Relaxed structures from a DFT study of an adlayer of PF3 on Si-terminated NiSi2(111)

They can include metastable forms and reference structures, such as a clean host or a free molecule. Learned potentials proposed many of the starting structures, and made any amorphous part.

A slab (F15Ni36P5Si72), relaxed in rev-vdW-DF2 with the first 54 atoms held:
128
Lattice="11.5344 0 0 -5.7672 9.9891 0 0 0 27.5" pbc="T T F"
Si 0 2.22 6
Si 3.845 2.22 6
Si 7.69 2.22 6
Si -1.922 5.55 6
Si 1.922 5.55 6
Si 5.767 5.55 6
Si -3.845 8.879 6
Si 0 8.879 6
Si 3.845 8.879 6
Ni 1.922 1.11 6.785
Ni 5.767 1.11 6.785
Ni 9.612 1.11 6.785
Ni 0 4.44 6.785
Ni 3.845 4.44 6.785
Ni 7.69 4.44 6.785
Ni -1.922 7.769 6.785
Ni 1.922 7.769 6.785
Ni 5.767 7.769 6.785
Si 0 0 7.57
Si 3.845 0 7.57
Si 7.69 0 7.57
Si -1.922 3.33 7.57
Si 1.922 3.33 7.57
Si 5.767 3.33 7.57
Si -3.845 6.659 7.57
Si 0 6.659 7.57
Si 3.845 6.659 7.57
Si 1.922 1.11 9.139
Si 5.767 1.11 9.139
Si 9.612 1.11 9.139
Si 0 4.44 9.139
Si 3.845 4.44 9.139
Si 7.69 4.44 9.139
Si -1.922 7.769 9.139
Si 1.922 7.769 9.139
Si 5.767 7.769 9.139
Ni 0 0 9.924
Ni 3.845 0 9.924
Ni 7.69 0 9.924
Ni -1.922 3.33 9.924
Ni 1.922 3.33 9.924
Ni 5.767 3.33 9.924
Ni -3.845 6.659 9.924
Ni 0 6.659 9.924
Ni 3.845 6.659 9.924
Si 0 2.22 10.709
Si 3.845 2.22 10.709
Si 7.69 2.22 10.709
Si -1.922 5.55 10.709
Si 1.922 5.55 10.709
Si 5.767 5.55 10.709
Si -3.845 8.879 10.709
Si 0 8.879 10.709
Si 3.845 8.879 10.709
Si -1.887 3.312 12.273
Si 1.957 3.31 12.273
Si 5.804 3.312 12.272
Si -3.81 6.639 12.271
Si 0.033 6.641 12.272
Si 3.88 6.641 12.274
Si -5.733 9.97 12.274
Si -1.887 9.969 12.272
Si 1.958 9.971 12.274
Ni 0.037 2.2 13.066
Ni 3.885 2.2 13.055
Ni 7.729 2.202 13.061
Ni -1.886 5.529 13.064
Ni 1.959 5.527 13.058
Ni 5.806 5.53 13.065
Ni -3.808 8.856 13.057
Ni 0.038 8.859 13.059
Ni 3.885 8.858 13.066
Si 1.965 1.087 13.84
Si 5.809 1.089 13.85
Si 9.65 1.088 13.853
Si 0.039 4.421 13.852
Si 3.883 4.418 13.851
Si 7.73 4.419 13.861
Si -1.882 7.749 13.856
Si 1.962 7.746 13.852
Si 5.809 7.747 13.86
Si 3.906 2.191 15.439
Si 7.751 2.193 15.447
Si 1.975 5.519 15.443
Si 5.823 5.519 15.45
Si -3.791 8.845 15.442
Si 0.057 8.85 15.446
Si 0.06 2.188 15.452
Si -1.867 5.522 15.452
Si 3.901 8.849 15.455
Ni 1.988 1.075 16.127
Ni 5.829 1.083 16.148
Ni 0.054 4.415 16.148
Ni 3.899 4.407 16.148
Ni 1.975 7.738 16.149
Ni 9.669 1.078 16.151
Ni 7.746 4.412 16.165
Ni -1.866 7.741 16.155
Ni 5.823 7.737 16.164
Si -1.863 3.297 16.902
Si 1.977 3.294 16.897
Si 5.823 3.298 16.888
Si -3.788 6.634 16.896
Si 0.055 6.632 16.905
Si 3.897 6.624 16.884
Si -5.702 9.964 16.911
Si -1.866 9.966 16.879
Si 1.977 9.96 16.899
P 0.269 2.139 19.342
F 0.013 8.987 19.809
P 3.643 8.499 19.851
F 1.52 1.404 20.008
P -2.312 5.509 20
F 3.574 3.765 20.097
F 2.933 7.094 20.142
F 10.675 1.44 20.232
F 0.364 3.497 20.175
P 5.014 4.454 20.189
F -2.34 8.739 20.203
P -1.252 9.909 20.158
F 8.892 3.977 20.298
F 5.854 3.117 20.446
F 7.792 6.092 20.408
F 5.027 8.181 20.57
F 2.957 9.315 21.024
F -1.552 5.838 21.351
F 4.766 0.027 21.721
F 4.922 4.934 21.697

A slab (F15Ni36P5Si72), relaxed in rev-vdW-DF2 with the first 54 atoms held:
128
Lattice="11.5344 0 0 -5.7672 9.9891 0 0 0 27.5" pbc="T T F"
Si 0 2.22 6
Si 3.845 2.22 6
Si 7.69 2.22 6
Si -1.922 5.55 6
Si 1.922 5.55 6
Si 5.767 5.55 6
Si -3.845 8.879 6
Si 0 8.879 6
Si 3.845 8.879 6
Ni 1.922 1.11 6.785
Ni 5.767 1.11 6.785
Ni 9.612 1.11 6.785
Ni 0 4.44 6.785
Ni 3.845 4.44 6.785
Ni 7.69 4.44 6.785
Ni -1.922 7.769 6.785
Ni 1.922 7.769 6.785
Ni 5.767 7.769 6.785
Si 0 0 7.57
Si 3.845 0 7.57
Si 7.69 0 7.57
Si -1.922 3.33 7.57
Si 1.922 3.33 7.57
Si 5.767 3.33 7.57
Si -3.845 6.659 7.57
Si 0 6.659 7.57
Si 3.845 6.659 7.57
Si 1.922 1.11 9.139
Si 5.767 1.11 9.139
Si 9.612 1.11 9.139
Si 0 4.44 9.139
Si 3.845 4.44 9.139
Si 7.69 4.44 9.139
Si -1.922 7.769 9.139
Si 1.922 7.769 9.139
Si 5.767 7.769 9.139
Ni 0 0 9.924
Ni 3.845 0 9.924
Ni 7.69 0 9.924
Ni -1.922 3.33 9.924
Ni 1.922 3.33 9.924
Ni 5.767 3.33 9.924
Ni -3.845 6.659 9.924
Ni 0 6.659 9.924
Ni 3.845 6.659 9.924
Si 0 2.22 10.709
Si 3.845 2.22 10.709
Si 7.69 2.22 10.709
Si -1.922 5.55 10.709
Si 1.922 5.55 10.709
Si 5.767 5.55 10.709
Si -3.845 8.879 10.709
Si 0 8.879 10.709
Si 3.845 8.879 10.709
Si -1.895 3.312 12.27
Si 1.96 3.311 12.267
Si 5.801 3.327 12.285
Si -3.822 6.649 12.272
Si 0.032 6.648 12.268
Si 3.883 6.644 12.278
Si -5.731 9.962 12.271
Si -1.903 9.966 12.28
Si 1.97 9.966 12.283
Ni 0.039 2.198 13.029
Ni 3.88 2.199 13.045
Ni 7.719 2.199 13.05
Ni -1.889 5.54 13.033
Ni 1.95 5.528 13.048
Ni 0.034 8.867 13.04
Ni 5.804 5.561 13.111
Ni -3.831 8.848 13.108
Ni 3.909 8.845 13.103
Si 1.964 1.093 13.841
Si 9.65 1.095 13.839
Si 0.027 4.414 13.825
Si 3.88 4.415 13.832
Si 7.732 4.419 13.848
Si -1.878 7.756 13.845
Si 1.953 7.753 13.824
Si 5.798 1.089 13.855
Si 5.811 7.75 14.012
Si 0.089 2.197 15.387
Si 3.913 2.198 15.434
Si 7.719 2.179 15.441
Si 1.952 5.51 15.412
Si -1.848 5.552 15.393
Si 0.063 8.861 15.43
Si 5.828 5.553 15.523
Si -3.812 8.837 15.514
Si 3.936 8.839 15.509
Ni 1.995 1.091 16.135
Ni 9.671 1.099 16.126
Ni 0.037 4.398 16.116
Ni 3.9 4.403 16.107
Ni 7.762 4.406 16.136
Ni -1.85 7.753 16.137
Ni 1.976 7.751 16.094
Ni 5.822 1.082 16.164
Ni 5.839 7.75 16.517
Si -1.856 3.309 16.823
Si 1.971 3.317 16.91
Si 5.824 3.304 16.943
Si 0.071 6.62 16.912
Si -1.856 9.974 16.9
Si 1.977 9.964 16.924
Si 0.058 0.142 16.958
Si -3.638 6.548 16.977
Si 3.749 6.549 16.975
P 5.772 7.739 18.665
P 9.487 3.081 19.192
P 1.915 5.608 19.199
F 4.577 8.431 19.438
F 5.781 6.368 19.46
F -4.589 8.431 19.484
F 8.282 2.21 19.686
F -0.869 2.383 19.942
F 0.074 9.276 19.897
F 0.719 4.906 20.014
F 3.103 4.921 20.033
F 1.909 6.983 20.001
F -2.249 4.36 20.066
F -1.374 7.372 20.11
F 4.255 2.115 20.234
P -1.464 8.967 20.186
P 5.275 3.063 21.029
F 6.135 1.902 21.701
F -1.408 9.096 21.772
F 4.34 3.373 22.275

A slab (F15Ni36P5Si72), relaxed in rev-vdW-DF2 with the first 54 atoms held:
128
Lattice="11.5344 0 0 -5.7672 9.9891 0 0 0 27.5" pbc="T T F"
Si 0 2.22 6
Si 3.845 2.22 6
Si 7.69 2.22 6
Si -1.922 5.55 6
Si 1.922 5.55 6
Si 5.767 5.55 6
Si -3.845 8.879 6
Si 0 8.879 6
Si 3.845 8.879 6
Ni 1.922 1.11 6.785
Ni 5.767 1.11 6.785
Ni 9.612 1.11 6.785
Ni 0 4.44 6.785
Ni 3.845 4.44 6.785
Ni 7.69 4.44 6.785
Ni -1.922 7.769 6.785
Ni 1.922 7.769 6.785
Ni 5.767 7.769 6.785
Si 0 0 7.57
Si 3.845 0 7.57
Si 7.69 0 7.57
Si -1.922 3.33 7.57
Si 1.922 3.33 7.57
Si 5.767 3.33 7.57
Si -3.845 6.659 7.57
Si 0 6.659 7.57
Si 3.845 6.659 7.57
Si 1.922 1.11 9.139
Si 5.767 1.11 9.139
Si 9.612 1.11 9.139
Si 0 4.44 9.139
Si 3.845 4.44 9.139
Si 7.69 4.44 9.139
Si -1.922 7.769 9.139
Si 1.922 7.769 9.139
Si 5.767 7.769 9.139
Ni 0 0 9.924
Ni 3.845 0 9.924
Ni 7.69 0 9.924
Ni -1.922 3.33 9.924
Ni 1.922 3.33 9.924
Ni 5.767 3.33 9.924
Ni -3.845 6.659 9.924
Ni 0 6.659 9.924
Ni 3.845 6.659 9.924
Si 0 2.22 10.709
Si 3.845 2.22 10.709
Si 7.69 2.22 10.709
Si -1.922 5.55 10.709
Si 1.922 5.55 10.709
Si 5.767 5.55 10.709
Si -3.845 8.879 10.709
Si 0 8.879 10.709
Si 3.845 8.879 10.709
Si -1.89 3.311 12.277
Si 1.956 3.309 12.274
Si 5.799 3.309 12.273
Si -3.811 6.641 12.273
Si 0.032 6.64 12.276
Si 3.875 6.641 12.276
Si -5.733 9.969 12.273
Si -1.891 9.968 12.273
Si 1.953 9.971 12.273
Ni 0.04 2.196 13.058
Ni 3.878 2.198 13.06
Ni 7.722 2.198 13.059
Ni -1.888 5.534 13.064
Ni 1.956 5.527 13.068
Ni 5.803 5.529 13.057
Ni -3.81 8.858 13.064
Ni 0.033 8.856 13.06
Ni 3.879 8.862 13.06
Si 3.885 4.415 13.844
Si 5.803 7.748 13.848
Si 1.959 7.751 13.844
Si 1.964 1.084 13.857
Si 5.799 1.084 13.854
Si 9.65 1.092 13.855
Si 0.033 4.414 13.851
Si 7.726 4.418 13.852
Si -1.886 7.753 13.861
Si 0.089 2.169 15.442
Si 3.896 2.188 15.447
Si 7.711 2.176 15.444
Si 5.829 5.515 15.441
Si 3.898 8.862 15.443
Si 1.968 5.512 15.452
Si -1.867 5.554 15.454
Si -3.797 8.84 15.453
Si 0.055 8.842 15.451
Ni 0.043 4.401 16.148
Ni 3.905 4.401 16.135
Ni 1.979 7.742 16.135
Ni 5.813 7.739 16.142
Ni 1.984 1.066 16.167
Ni 5.811 1.073 16.161
Ni 9.666 1.095 16.16
Ni 7.749 4.406 16.154
Ni -1.869 7.748 16.174
Si -1.868 3.3 16.833
Si 1.971 3.302 16.92
Si 5.819 3.303 16.913
Si -3.801 6.625 16.915
Si 0.06 6.624 16.935
Si 3.895 6.626 16.872
Si -5.726 9.959 16.916
Si -1.869 9.959 16.887
Si 1.979 9.961 16.901
P 9.492 3.457 19.188
P 2.167 5.466 19.289
F 8.126 3.038 19.814
F -1.881 4.893 19.773
F 3.386 4.68 19.964
F 5.586 6.961 19.965
P 6.794 8.005 20.048
P 3.29 1.558 20.081
F -1.054 2.642 20.075
P 1.024 9.478 20.131
F 1.696 1.603 20.179
F 1.007 4.795 20.168
F 2.31 6.797 20.172
F 6.262 0.995 20.293
F 2.575 9.804 20.338
F -2.316 9.975 20.382
F -3.696 7.045 20.776
F 6.29 8.79 21.336
F 3.603 2.069 21.549
F 0.713 9 21.613

A slab (F18Ni36P6Si72), relaxed in rev-vdW-DF2 with the first 54 atoms held:
132
Lattice="11.5344 0 0 -5.7672 9.9891 0 0 0 27.5" pbc="T T F"
Si 0 2.22 6
Si 3.845 2.22 6
Si 7.69 2.22 6
Si -1.922 5.55 6
Si 1.922 5.55 6
Si 5.767 5.55 6
Si -3.845 8.879 6
Si 0 8.879 6
Si 3.845 8.879 6
Ni 1.922 1.11 6.785
Ni 5.767 1.11 6.785
Ni 9.612 1.11 6.785
Ni 0 4.44 6.785
Ni 3.845 4.44 6.785
Ni 7.69 4.44 6.785
Ni -1.922 7.769 6.785
Ni 1.922 7.769 6.785
Ni 5.767 7.769 6.785
Si 0 0 7.57
Si 3.845 0 7.57
Si 7.69 0 7.57
Si -1.922 3.33 7.57
Si 1.922 3.33 7.57
Si 5.767 3.33 7.57
Si -3.845 6.659 7.57
Si 0 6.659 7.57
Si 3.845 6.659 7.57
Si 1.922 1.11 9.139
Si 5.767 1.11 9.139
Si 9.612 1.11 9.139
Si 0 4.44 9.139
Si 3.845 4.44 9.139
Si 7.69 4.44 9.139
Si -1.922 7.769 9.139
Si 1.922 7.769 9.139
Si 5.767 7.769 9.139
Ni 0 0 9.924
Ni 3.845 0 9.924
Ni 7.69 0 9.924
Ni -1.922 3.33 9.924
Ni 1.922 3.33 9.924
Ni 5.767 3.33 9.924
Ni -3.845 6.659 9.924
Ni 0 6.659 9.924
Ni 3.845 6.659 9.924
Si 0 2.22 10.709
Si 3.845 2.22 10.709
Si 7.69 2.22 10.709
Si -1.922 5.55 10.709
Si 1.922 5.55 10.709
Si 5.767 5.55 10.709
Si -3.845 8.879 10.709
Si 0 8.879 10.709
Si 3.845 8.879 10.709
Si -1.888 3.311 12.271
Si 1.957 3.311 12.272
Si 5.8 3.311 12.272
Si -3.811 6.639 12.272
Si 0.035 6.64 12.272
Si 3.879 6.64 12.273
Si -5.733 9.969 12.272
Si -1.889 9.969 12.273
Si 1.958 9.97 12.272
Ni 0.037 2.2 13.059
Ni 3.881 2.199 13.065
Ni 7.726 2.2 13.059
Ni -1.885 5.529 13.062
Ni 1.96 5.529 13.066
Ni 5.803 5.529 13.067
Ni -3.809 8.857 13.063
Ni 0.038 8.858 13.061
Ni 3.882 8.858 13.064
Si 5.808 1.088 13.85
Si 9.652 1.089 13.849
Si -1.883 7.748 13.849
Si 1.96 1.087 13.85
Si 0.04 4.417 13.854
Si 3.884 4.417 13.857
Si 7.73 4.418 13.851
Si 1.962 7.748 13.855
Si 5.806 7.748 13.858
Si 0.057 2.19 15.44
Si 3.897 2.187 15.449
Si 7.744 2.189 15.439
Si -1.866 5.523 15.445
Si 1.977 5.519 15.45
Si -3.791 8.845 15.447
Si 0.059 8.85 15.443
Si 3.902 8.849 15.447
Si 5.822 5.517 15.451
Ni 9.668 1.082 16.148
Ni -1.864 7.74 16.149
Ni 1.972 1.077 16.151
Ni 5.825 1.081 16.152
Ni 0.056 4.41 16.159
Ni 3.897 4.405 16.163
Ni 7.747 4.408 16.154
Ni 1.981 7.742 16.16
Ni 5.821 7.736 16.165
Si -1.867 3.302 16.876
Si 1.972 3.293 16.896
Si 5.826 3.297 16.887
Si -3.786 6.626 16.895
Si 0.055 6.633 16.891
Si 3.897 6.627 16.89
Si -5.714 9.959 16.896
Si -1.866 9.958 16.88
Si 1.978 9.965 16.888
F -0.596 1.714 19.848
P 3.561 1.203 20.049
F 8.544 1.764 19.952
P 3.624 8.793 19.994
F 2.247 0.283 20.082
P 9.774 2.782 20.086
F 3.936 4.325 20.099
P 5.498 4.691 20.144
P 1.225 5.587 20.21
F 1.001 4.003 20.311
F 3.955 7.263 20.33
F 2.054 8.712 20.286
F 4.622 0.057 20.384
F 6.036 3.201 20.384
F -0.305 6.004 20.448
P -3.081 7.287 20.384
F 6.891 7.628 20.419
F -3.23 5.698 20.59
F 4.069 9.398 21.389
F 3.418 1.786 21.518
F 9.838 2.816 21.671
F 5.544 5.158 21.657
F 1.722 5.816 21.696
F -2.756 7.65 21.893

A slab (F18Ni36P6Si72), relaxed in rev-vdW-DF2 with the first 54 atoms held:
132
Lattice="11.5344 0 0 -5.7672 9.9891 0 0 0 27.5" pbc="T T F"
Si 0 2.22 6
Si 3.845 2.22 6
Si 7.69 2.22 6
Si -1.922 5.55 6
Si 1.922 5.55 6
Si 5.767 5.55 6
Si -3.845 8.879 6
Si 0 8.879 6
Si 3.845 8.879 6
Ni 1.922 1.11 6.785
Ni 5.767 1.11 6.785
Ni 9.612 1.11 6.785
Ni 0 4.44 6.785
Ni 3.845 4.44 6.785
Ni 7.69 4.44 6.785
Ni -1.922 7.769 6.785
Ni 1.922 7.769 6.785
Ni 5.767 7.769 6.785
Si 0 0 7.57
Si 3.845 0 7.57
Si 7.69 0 7.57
Si -1.922 3.33 7.57
Si 1.922 3.33 7.57
Si 5.767 3.33 7.57
Si -3.845 6.659 7.57
Si 0 6.659 7.57
Si 3.845 6.659 7.57
Si 1.922 1.11 9.139
Si 5.767 1.11 9.139
Si 9.612 1.11 9.139
Si 0 4.44 9.139
Si 3.845 4.44 9.139
Si 7.69 4.44 9.139
Si -1.922 7.769 9.139
Si 1.922 7.769 9.139
Si 5.767 7.769 9.139
Ni 0 0 9.924
Ni 3.845 0 9.924
Ni 7.69 0 9.924
Ni -1.922 3.33 9.924
Ni 1.922 3.33 9.924
Ni 5.767 3.33 9.924
Ni -3.845 6.659 9.924
Ni 0 6.659 9.924
Ni 3.845 6.659 9.924
Si 0 2.22 10.709
Si 3.845 2.22 10.709
Si 7.69 2.22 10.709
Si -1.922 5.55 10.709
Si 1.922 5.55 10.709
Si 5.767 5.55 10.709
Si -3.845 8.879 10.709
Si 0 8.879 10.709
Si 3.845 8.879 10.709
Si -1.889 3.31 12.274
Si 1.956 3.311 12.273
Si 5.799 3.311 12.279
Si -3.811 6.64 12.273
Si 0.032 6.641 12.279
Si 3.878 6.64 12.274
Si -5.735 9.971 12.279
Si -1.889 9.97 12.274
Si 1.956 9.97 12.273
Ni 0.036 2.206 13.059
Ni 3.874 2.196 13.059
Ni 7.729 2.196 13.059
Ni -1.893 5.526 13.059
Ni 1.962 5.526 13.059
Ni 5.803 5.536 13.059
Ni -3.805 8.856 13.059
Ni 0.036 8.865 13.059
Ni 3.875 8.856 13.059
Si 1.955 1.085 13.853
Si 5.804 1.095 13.853
Si 9.656 1.085 13.853
Si 0.037 4.425 13.853
Si 3.888 4.415 13.853
Si 7.722 4.415 13.853
Si -1.879 7.745 13.853
Si 1.955 7.744 13.853
Si 5.804 7.754 13.853
Si 0.056 2.235 15.443
Si 3.858 2.167 15.443
Si 7.783 2.164 15.444
Si -1.91 5.497 15.443
Si 2.015 5.494 15.444
Si 5.823 5.565 15.443
Si -3.752 8.823 15.444
Si 3.858 8.826 15.443
Si 0.056 8.895 15.443
Ni 1.963 1.068 16.162
Ni 5.82 1.096 16.162
Ni 9.683 1.072 16.162
Ni 0.053 4.426 16.162
Ni 3.916 4.401 16.162
Ni 7.73 4.398 16.162
Ni -1.852 7.731 16.162
Ni 1.963 7.727 16.162
Ni 5.82 7.755 16.162
Si 5.822 3.298 16.801
Si 0.054 6.628 16.801
Si -5.713 9.958 16.801
Si -1.868 3.299 16.952
Si 1.976 3.299 16.955
Si -3.791 6.628 16.955
Si 3.899 6.629 16.952
Si -1.868 9.959 16.952
Si 1.976 9.958 16.955
P 5.819 3.304 19.133
P 0.051 6.635 19.133
P -5.715 9.964 19.133
F 0.343 1.333 19.868
F 6.849 2.375 19.872
F 4.5 2.878 19.873
F 6.111 4.661 19.868
F 1.081 5.707 19.872
F -1.268 6.21 19.873
F 0.342 7.993 19.868
F -4.685 9.036 19.872
F 4.5 9.538 19.873
P -1.869 3.306 21.108
P 3.899 6.634 21.106
P -1.869 9.965 21.111
F 5.179 0.505 21.894
F 2.8 0.821 21.895
F 9.482 1.932 21.892
F -0.588 3.834 21.891
F 8.568 4.151 21.892
F 3.715 5.261 21.89
F 5.181 7.161 21.889
F 2.803 7.481 21.89
F -2.051 8.592 21.896
